Relaxed structures from a DFT study of interstitial O in a stack of amorphous Al2O3 between TaN(001) electrodes with 4.8 more O per nm²

They can include metastable forms and reference structures, such as a clean host or a free molecule. Learned potentials proposed many of the starting structures, and made any amorphous part.

A periodic cell (Al74N65O124Ta65), relaxed in HSE06:
328
Lattice="11.2093 0 0 0 11.2093 0 0.498 0.6534 28.3626" pbc="T T T"
N 5.532 7.951 0.018
N 9.892 8.823 0.007
N 0.63 0.162 0.115
Ta 2.825 0.618 0.108
N 2.346 2.76 0.134
N 6.635 3.656 0.122
N 10.81 4.53 0.082
N 3.887 5.356 0.096
N 8.258 6.177 0.106
Ta 7.676 8.354 0.1
Ta 0.933 9.136 0.132
Ta 5.253 10.173 0.1
N 9.162 1.943 0.159
N 3.097 9.664 0.166
N 7.415 10.551 0.199
Ta 9.666 10.955 0.223
N 5.935 5.838 2.035
N 0.27 2.358 2.126
N 4.556 3.168 2.121
N 1.689 5.031 2.081
Ta 1.271 7.245 2.056
Ta 0.336 0.248 2.21
Ta 4.88 0.923 2.152
N 7.045 1.536 2.241
N 10.361 6.648 2.2
N 3.528 7.435 2.173
Ta 5.792 7.942 2.162
Ta 10.077 8.87 2.163
N 2.648 0.639 2.259
Ta 9.285 1.879 2.319
Ta 2.401 2.905 2.326
Ta 6.568 3.82 2.292
N 8.732 4.055 2.29
Ta 10.913 4.383 2.297
Ta 3.804 5.255 2.257
Ta 8.126 6.177 2.311
Ta 2.966 9.506 2.332
N 5.098 9.963 2.314
N 7.973 8.386 2.367
N 0.891 9.389 2.425
Ta 7.254 10.497 2.367
N 9.411 10.927 2.436
Ta 11.174 2.296 4.322
Ta 1.889 4.887 4.263
Ta 6.206 5.768 4.254
N 1.363 6.998 4.276
N 0.664 0.163 4.444
Ta 2.752 0.789 4.362
Ta 4.278 3.155 4.368
N 6.472 3.534 4.428
Ta 3.411 7.597 4.407
N 5.583 7.888 4.445
N 10.005 8.862 4.435
N 3.212 9.828 4.433
N 4.868 1.022 4.451
Ta 6.976 1.343 4.457
N 9.003 2.034 4.464
N 2.068 2.788 4.523
N 10.819 4.524 4.454
N 4.021 5.4 4.46
N 8.378 6.361 4.464
Ta 7.697 8.392 4.516
Ta 5.41 10.085 4.451
N 7.628 10.502 4.471
Ta 8.575 4.204 4.603
Ta 1.054 9.192 4.606
Ta 9.707 11.088 4.577
Ta 10.502 6.733 4.655
N 4.483 3.079 6.548
N 1.855 5.11 6.477
Ta 2.935 9.584 6.528
Ta 0.38 0.218 6.642
N 2.657 0.627 6.629
N 7.094 1.577 6.587
Ta 9.274 1.745 6.612
N 0.131 2.391 6.618
Ta 6.665 3.783 6.578
N 6.031 5.833 6.581
Ta 8.17 6.081 6.63
Ta 1.235 7.176 6.565
N 3.49 7.459 6.629
Ta 10.105 8.653 6.621
Ta 7.246 10.552 6.578
Ta 2.235 2.942 6.676
N 8.869 3.958 6.708
Ta 11.058 4.521 6.658
Ta 3.923 5.156 6.678
Ta 5.693 7.999 6.744
N 7.892 8.359 6.725
N 5.082 10.075 6.67
N 9.446 10.753 6.665
Ta 4.948 0.999 6.758
N 10.316 6.524 6.844
N 0.881 9.341 6.86
Ta 6.822 1.445 8.746
N 9.123 1.887 8.75
Ta 1.797 4.784 8.727
N 1.4 7.024 8.735
N 3.035 9.612 8.715
N 7.365 10.522 8.707
Ta 9.706 11.058 8.747
N 2.267 2.684 8.826
Ta 4.497 3.193 8.766
N 6.578 3.639 8.812
N 10.843 4.442 8.764
N 4.075 5.341 8.8
N 8.171 6.191 8.837
N 9.986 8.788 8.796
Ta 2.523 0.639 8.93
N 4.709 0.915 8.917
Ta 8.671 4.04 8.873
Ta 3.613 7.505 8.91
Ta 5.232 9.903 8.881
N 0.527 11.355 8.858
Ta 11.324 2.337 8.974
Ta 10.502 6.67 9.028
N 5.727 7.75 9.039
Ta 7.744 8.393 9.01
Ta 0.915 9.066 9.126
Ta 6.117 5.65 9.392
O 6.632 1.336 10.739
O 4.245 2.931 10.748
O 8.863 3.992 10.727
O 3.392 7.286 10.703
O 2.784 0.634 10.799
O 11.3 2.248 10.8
O 8.003 8.756 10.822
O 9.716 11.119 10.838
Al 4.736 1.023 10.936
O 1.801 4.794 10.851
O 10.627 6.39 10.866
O 0.875 9.183 10.906
O 4.99 10.253 10.861
O 6.165 5.342 11.16
Al 2.927 3.684 11.739
Al 8.895 9.876 11.827
Al 10.625 1.058 11.884
Al 0.706 5.797 11.89
Al 7.662 1.612 12.149
Al 9.574 3.918 12.312
Al 3.313 6.804 12.386
Al 4.292 9.652 12.389
O 9.343 2.15 12.549
O 4.47 0.939 12.691
O 1.554 7.177 12.667
Al 0.939 9.106 12.724
O 2.61 9.964 12.728
O 7.92 11.126 12.738
Al 2.481 0.699 12.755
O 2.23 2.494 12.769
O 6.586 2.892 12.823
Al 6.66 4.804 12.84
O 3.511 5.058 12.794
O 4.576 7.92 12.833
O 10.184 9.182 12.794
O 11.177 4.494 12.951
O 0.569 11.48 12.959
O 8.427 4.856 13.23
O 6.974 6.913 13.254
Al 5.421 1.954 13.819
Al 6.049 8.31 13.859
O 5.17 9.958 13.943
Al 8.382 6.387 14.123
O 5.712 4.861 14.331
O 7.881 9.102 14.437
Al 0.599 3.685 14.478
Al 3.923 4.564 14.521
O 9.953 7.085 14.494
Al 7.899 10.97 14.538
Al 9.948 8.984 14.574
O 0.621 9.221 14.624
O 2.664 0.417 14.709
O 6.621 1.053 14.783
O 4.207 2.76 14.757
Al 0.382 11.492 14.836
O 9.709 11.077 14.906
O 0.736 2.038 14.953
O 2.202 4.136 15.137
Al 3.882 10.351 15.181
Al 2.586 2.177 15.402
O 3.899 6.144 15.464
O 10.529 4.301 15.621
Al 5.914 6.071 15.622
O 5.848 7.991 15.595
Al 10.739 6.06 15.741
O 7.707 6.189 15.711
O 1.21 6.534 15.775
O 3.192 8.829 15.805
Al 1.515 8.312 15.91
Al 7.598 8.798 16.263
O 9.546 9.069 16.406
O 7.583 10.653 16.43
Al 6.276 0.689 16.517
O 4.746 11.033 16.573
O 0.345 11.177 16.609
Al 2.547 5.406 16.656
Al 4.332 7.675 16.781
Al 9.719 11.143 16.895
Al 9.633 3.522 17.042
O 9.591 1.776 17.186
O 2.529 1.917 17.16
O 7.998 4.16 17.199
O 9.881 6.407 17.21
O 3.931 4.309 17.299
O 5.588 6.27 17.333
O 0.753 8.436 17.503
O 6.236 1.909 17.627
Al 8.086 5.991 17.556
O 7.643 7.803 17.697
Al 10.234 8.057 17.701
Al 1.513 0.576 17.838
O 1.517 4.381 17.761
O 2.989 6.924 17.828
O 4.949 8.844 18.044
O 2.549 10.484 18.29
Al 4.25 10.472 18.259
Al 7.003 3.193 18.402
Al 2.93 3.273 18.395
Al 4.731 5.341 18.635
O 10.213 4.005 18.699
O 9.487 10.999 18.72
Al 1.753 7.748 18.84
Al 6.323 8.063 18.877
O 0.47 1.405 19.01
Al 9.819 1.606 19.071
Al 0.514 4.797 19.079
O 5.945 4.233 19.333
O 8.076 5.67 19.337
O 9.876 8.352 19.327
O 0.544 6.506 19.377
O 8.29 2.637 19.492
O 3.379 4.64 19.663
O 5.564 6.763 19.736
O 7.202 9.357 19.673
O 5 11.197 19.685
O 2.894 2.012 19.883
Al 8.949 9.768 19.988
Al 8.959 4.296 20.115
O 1.525 8.474 20.449
Al 1.085 2.094 20.526
O 0.987 3.905 20.543
Al 6.59 5.569 20.575
Al 10.983 7.71 20.61
Al 6.399 10.577 20.732
O 10.191 2.011 20.87
Al 4.207 1.162 20.969
O 8.145 11.072 21.05
O 10.043 5.318 21.302
Al 3.581 4.354 21.357
O 7.618 4.354 21.437
O 9.931 9.054 21.512
Al 8.877 1.253 21.757
O 4.919 5.449 21.764
O 5.803 0.672 21.85
O 7.661 6.878 21.857
O 5.864 9.193 21.876
Al 0.571 4.946 21.974
O 3.445 11.035 21.993
O 4.147 2.79 22.052
O 0.531 6.89 22.122
O 1.288 1.397 22.16
Al 1.747 8.211 22.269
O 2.338 5.022 22.561
Al 9.021 6.059 22.587
O 3.507 8.158 22.613
O 1.036 9.814 22.74
Al 6.836 8.041 22.83
Al 4.439 9.76 22.783
Al 10.479 9.985 22.842
O 7.73 2.053 22.891
Al 4.321 6.585 22.941
O 10.046 11.678 22.899
Al 7.444 3.773 23.044
Al 2.031 11.229 23.007
O 11.213 3.607 23.062
Al 11.124 1.863 23.269
Al 6.484 0.808 23.468
Al 4.507 3.043 23.777
O 8.752 4.72 23.753
O 5.796 7.019 23.826
O 9.732 7.123 23.927
O 5.976 4.097 23.978
O 7.755 8.838 24.087
O 5.568 10.348 24.099
O 5.116 1.539 24.412
O 3.867 5.72 24.432
O 1.591 7.822 24.403
O 3.147 10.353 24.406
Al 2.28 4.936 24.495
O 1.054 0.816 24.567
O 2.873 3.197 24.561
Al 10.24 4.119 24.574
O 10.352 9.651 24.598
O 9.973 2.359 24.672
O 0.474 5.285 24.683
Al 11.316 6.975 24.724
O 7.723 11.462 24.703
Al 5.551 5.556 25.032
Al 9.159 8.385 25.115
Al 6.956 9.957 25.271
Al 4.486 11.331 25.309
Al 2.476 8.968 25.358
Al 8.87 1.312 25.495
Al 2.058 2.003 25.542
Al 11.292 10.776 25.575
O 9.533 4.572 26.286
O 10.555 7.524 26.295
O 3.287 1.069 26.402
O 5.028 4.19 26.369
O 2.287 5.333 26.367
O 6.5 6.331 26.354
O 3.775 8.368 26.376
O 1.343 9.882 26.405
O 7.764 2.172 26.542
O 0.872 2.831 26.489
O 8.129 9.106 26.457
O 5.709 10.687 26.484
O 10.068 11.616 26.49
Ta 9.32 4.65 28.039
Ta 4.953 3.875 28.116
Ta 2.239 5.513 28.123
Ta 6.65 6.495 28.166
N 1.798 7.607 28.23
Ta 3.926 8.179 28.222
N 5.38 1.767 28.26
Ta 7.422 2.118 28.334
Ta 0.558 2.977 28.312
Ta 10.89 7.492 28.252

A periodic cell (Al74N65O124Ta65), relaxed in HSE06:
328
Lattice="11.2093 0 0 0 11.2093 0 0.498 0.6534 28.3626" pbc="T T T"
N 1.279 7.023 0.016
N 0.651 0.211 0.108
Ta 2.843 0.609 0.105
N 6.643 3.681 0.112
N 10.815 4.595 0.107
N 3.935 5.376 0.135
N 8.285 6.201 0.095
Ta 7.697 8.397 0.098
N 9.884 8.828 0.074
Ta 5.233 10.231 0.112
N 9.187 1.985 0.15
N 2.356 2.777 0.186
Ta 0.898 9.168 0.187
N 3.099 9.652 0.153
N 7.441 10.585 0.173
Ta 9.688 11.061 0.204
N 5.96 5.861 2.034
N 4.576 3.162 2.141
Ta 1.233 7.266 2.146
Ta 0.366 0.268 2.22
Ta 4.909 0.925 2.157
N 7.06 1.55 2.214
N 0.274 2.378 2.157
N 1.714 5.061 2.183
N 3.511 7.441 2.176
Ta 5.794 7.967 2.16
Ta 10.13 8.851 2.192
N 2.669 0.652 2.267
Ta 9.282 1.868 2.323
Ta 6.578 3.833 2.295
N 8.739 4.068 2.302
Ta 10.9 4.403 2.322
Ta 3.855 5.25 2.296
Ta 8.14 6.21 2.307
N 10.379 6.664 2.276
Ta 2.986 9.53 2.314
Ta 7.257 10.499 2.325
Ta 2.426 2.906 2.354
N 7.977 8.396 2.383
N 5.115 9.974 2.375
N 9.43 10.897 2.383
N 0.92 9.412 2.465
Ta 1.917 4.866 4.312
Ta 6.224 5.769 4.259
N 1.403 6.984 4.326
Ta 2.763 0.77 4.373
Ta 7.005 1.352 4.45
Ta 11.182 2.299 4.353
Ta 4.292 3.155 4.393
N 6.483 3.538 4.434
Ta 3.442 7.612 4.441
N 5.602 7.887 4.42
N 3.227 9.832 4.443
N 7.619 10.502 4.436
N 0.662 0.155 4.473
N 4.884 1.024 4.461
N 9.014 2.056 4.474
N 2.085 2.766 4.548
N 10.833 4.527 4.481
N 4.034 5.412 4.493
N 8.385 6.356 4.471
Ta 7.714 8.392 4.54
N 10.016 8.872 4.451
Ta 9.702 11.097 4.514
Ta 8.581 4.207 4.614
Ta 1.08 9.193 4.635
Ta 5.413 10.084 4.559
Ta 10.513 6.739 4.656
N 1.863 5.103 6.512
N 7.101 1.578 6.578
Ta 9.284 1.747 6.617
N 0.145 2.39 6.633
N 4.492 3.071 6.572
Ta 6.678 3.774 6.587
N 6.043 5.821 6.594
Ta 8.186 6.082 6.644
Ta 1.243 7.174 6.572
N 3.505 7.455 6.646
Ta 10.11 8.654 6.633
Ta 2.937 9.584 6.555
Ta 7.26 10.567 6.57
N 9.453 10.757 6.625
Ta 0.378 0.228 6.672
N 2.666 0.622 6.655
Ta 2.246 2.928 6.698
N 8.879 3.958 6.718
Ta 11.068 4.503 6.679
Ta 3.934 5.148 6.706
Ta 5.716 7.977 6.707
N 7.902 8.358 6.736
N 5.086 10.057 6.749
Ta 4.963 0.995 6.784
N 10.335 6.517 6.865
N 0.881 9.338 6.872
Ta 6.835 1.417 8.749
Ta 1.811 4.768 8.748
N 1.408 7.006 8.749
N 3.046 9.597 8.739
N 7.376 10.511 8.718
Ta 9.711 11.045 8.739
N 9.129 1.881 8.753
Ta 4.504 3.193 8.789
N 6.592 3.609 8.82
N 10.856 4.432 8.781
N 4.076 5.332 8.829
N 9.986 8.784 8.812
Ta 2.516 0.64 8.923
N 4.716 0.913 8.939
N 2.276 2.681 8.855
Ta 8.682 4.038 8.88
N 8.186 6.186 8.854
Ta 3.617 7.494 8.916
Ta 5.25 9.901 8.915
N 0.531 11.33 8.89
Ta 11.328 2.308 8.98
Ta 10.503 6.666 9.05
N 5.733 7.739 8.998
Ta 7.754 8.383 9.006
Ta 0.922 9.047 9.121
Ta 6.125 5.604 9.393
O 8.871 3.965 10.735
O 3.415 7.268 10.71
O 2.807 0.622 10.817
O 6.633 1.308 10.752
O 11.296 2.237 10.818
O 4.256 2.917 10.783
O 7.984 8.716 10.832
O 9.692 11.097 10.848
Al 4.737 1.022 10.95
O 1.818 4.784 10.89
O 10.631 6.369 10.889
O 0.897 9.159 10.905
O 5.009 10.227 10.881
O 6.158 5.286 11.16
Al 2.939 3.67 11.772
Al 8.888 9.839 11.821
Al 10.623 1.025 11.872
Al 0.697 5.765 11.919
Al 7.663 1.56 12.16
Al 9.58 3.86 12.313
Al 3.319 6.77 12.381
Al 4.312 9.655 12.42
O 9.34 2.097 12.562
Al 2.476 0.675 12.703
O 4.484 0.875 12.723
O 1.565 7.151 12.679
Al 0.961 9.051 12.701
O 2.623 9.939 12.745
O 2.25 2.468 12.802
Al 6.651 4.766 12.849
O 4.568 7.905 12.847
O 10.193 9.126 12.761
O 7.889 11.066 12.759
O 6.588 2.829 12.854
O 3.528 5.036 12.851
O 0.581 11.448 12.937
O 11.174 4.447 12.976
O 8.427 4.796 13.227
O 6.904 6.772 13.247
Al 5.434 1.902 13.855
Al 6.038 8.22 13.861
Al 8.407 6.362 14.041
O 5.174 9.905 14.013
O 7.847 8.93 14.332
O 5.714 4.756 14.365
O 10.007 6.98 14.425
Al 0.586 3.624 14.496
Al 9.962 8.889 14.523
Al 7.84 10.825 14.539
Al 3.932 4.497 14.581
O 0.618 9.197 14.611
O 2.602 0.366 14.72
O 4.202 2.678 14.806
Al 0.516 11.396 14.802
O 6.623 1.016 14.863
O 9.684 10.934 14.913
O 0.729 1.975 14.974
O 2.198 4.095 15.147
Al 3.849 10.351 15.183
Al 2.563 2.129 15.424
O 3.939 6.127 15.546
Al 5.98 5.973 15.612
O 5.805 7.849 15.619
O 10.529 4.176 15.682
O 7.778 6.262 15.66
Al 10.679 5.953 15.761
O 1.163 6.472 15.785
O 3.108 8.837 15.765
Al 1.431 8.261 15.934
Al 7.619 8.538 16.183
O 9.52 8.87 16.313
O 7.411 10.363 16.31
Al 6.305 0.502 16.54
O 0.412 11.106 16.59
O 4.678 11.066 16.622
Al 2.511 5.385 16.658
Al 4.202 7.702 16.653
Al 9.851 11.008 16.786
Al 9.674 3.334 17.145
O 9.421 1.561 17.211
O 2.529 1.839 17.188
O 8.011 3.955 17.195
O 3.939 4.247 17.209
O 9.82 6.267 17.236
O 6.016 5.742 17.317
O 0.634 8.356 17.517
Al 7.944 5.825 17.57
O 1.516 4.309 17.735
O 7.644 7.718 17.737
Al 10.103 7.926 17.711
O 2.942 6.948 17.764
Al 1.5 0.492 17.919
O 6.827 1.434 17.904
O 4.94 8.76 17.973
Al 2.953 3.25 18.339
O 2.511 10.329 18.288
Al 4.203 10.377 18.272
O 9.276 10.609 18.439
Al 7.038 3.169 18.482
Al 4.852 5.175 18.567
Al 8.456 0.98 18.724
O 10.188 3.958 18.746
Al 1.685 7.735 18.845
Al 6.308 8.023 18.856
Al 0.504 4.711 19.05
O 0.568 1.226 19.177
O 5.825 3.937 19.4
O 8.01 5.421 19.357
O 0.629 6.393 19.44
O 9.804 8.13 19.374
O 3.407 4.641 19.54
O 5.583 6.635 19.58
O 8.203 2.513 19.679
O 4.94 11.129 19.683
O 7.143 9.246 19.776
O 3.054 2.044 19.862
Al 8.912 9.591 19.939
Al 9.085 4.19 20.273
Al 1.323 2.101 20.429
O 1.361 8.446 20.437
O 1.013 3.878 20.532
O 8.092 11.352 20.475
Al 6.623 5.63 20.663
Al 10.868 7.457 20.661
Al 6.321 10.545 20.709
Al 4.264 1.212 21.018
Al 3.746 4.397 21.211
O 10.109 5.682 21.246
O 9.797 2.88 21.416
Al 8.595 1.583 21.468
O 9.77 9.135 21.488
O 7.705 4.506 21.573
O 5.044 5.489 21.716
O 5.858 0.696 21.797
O 7.545 6.958 21.84
Al 0.779 5.072 21.902
O 5.769 9.27 21.913
O 1.134 1.582 22.102
O 4.156 2.861 22.064
O 3.407 11.204 22.106
O 2.557 5.363 22.177
Al 1.71 8.415 22.201
O 0.565 7.002 22.34
O 9.858 0.651 22.492
Al 8.903 6.074 22.549
O 3.441 8.234 22.508
O 0.947 10.002 22.596
Al 10.378 10.212 22.686
Al 10.772 2.273 22.783
Al 4.057 6.521 22.818
O 7.557 2.147 22.861
Al 6.679 8.067 22.862
Al 4.344 9.82 22.895
Al 1.877 11.432 22.959
O 11.405 3.929 23.135
Al 7.44 3.851 23.16
Al 6.444 0.872 23.486
Al 4.463 3.148 23.807
O 8.781 4.801 23.813
O 5.558 7.078 23.785
O 9.664 7.198 23.843
O 5.937 4.204 24.018
O 7.649 8.837 24.105
O 5.609 10.476 24.082
Al 11.385 7.064 24.21
O 5.072 1.625 24.409
O 3.724 5.687 24.399
O 1.567 8.058 24.36
O 9.977 2.465 24.484
O 10.276 9.819 24.458
O 3.256 10.29 24.471
O 1.153 0.743 24.58
O 2.809 3.245 24.579
Al 10.313 4.253 24.62
O 7.766 11.537 24.668
Al 2.227 4.931 24.902
O 0.515 5.482 24.856
Al 5.431 5.676 24.999
Al 9.153 8.48 25.02
Al 6.978 10.05 25.278
Al 4.49 11.395 25.32
Al 8.943 1.397 25.419
Al 2.49 9.013 25.437
Al 2.009 1.991 25.524
Al 11.315 10.793 25.522
O 10.533 7.668 26.208
O 9.573 4.594 26.323
O 6.431 6.377 26.335
O 3.284 1.118 26.412
O 4.943 4.239 26.374
O 3.74 8.285 26.443
O 8.177 9.19 26.436
O 1.31 9.896 26.448
O 7.83 2.216 26.517
O 0.878 2.905 26.48
O 5.719 10.747 26.48
O 10.13 11.705 26.451
O 2.35 5.4 26.577
Ta 10.838 7.488 28.006
Ta 4.935 3.929 28.119
Ta 9.344 4.688 28.081
Ta 6.62 6.486 28.148
N 5.397 1.826 28.269
Ta 7.451 2.125 28.304
Ta 0.598 2.996 28.329
Ta 2.224 5.608 28.345
Ta 4.089 8.18 28.254
N 6.092 8.651 28.345
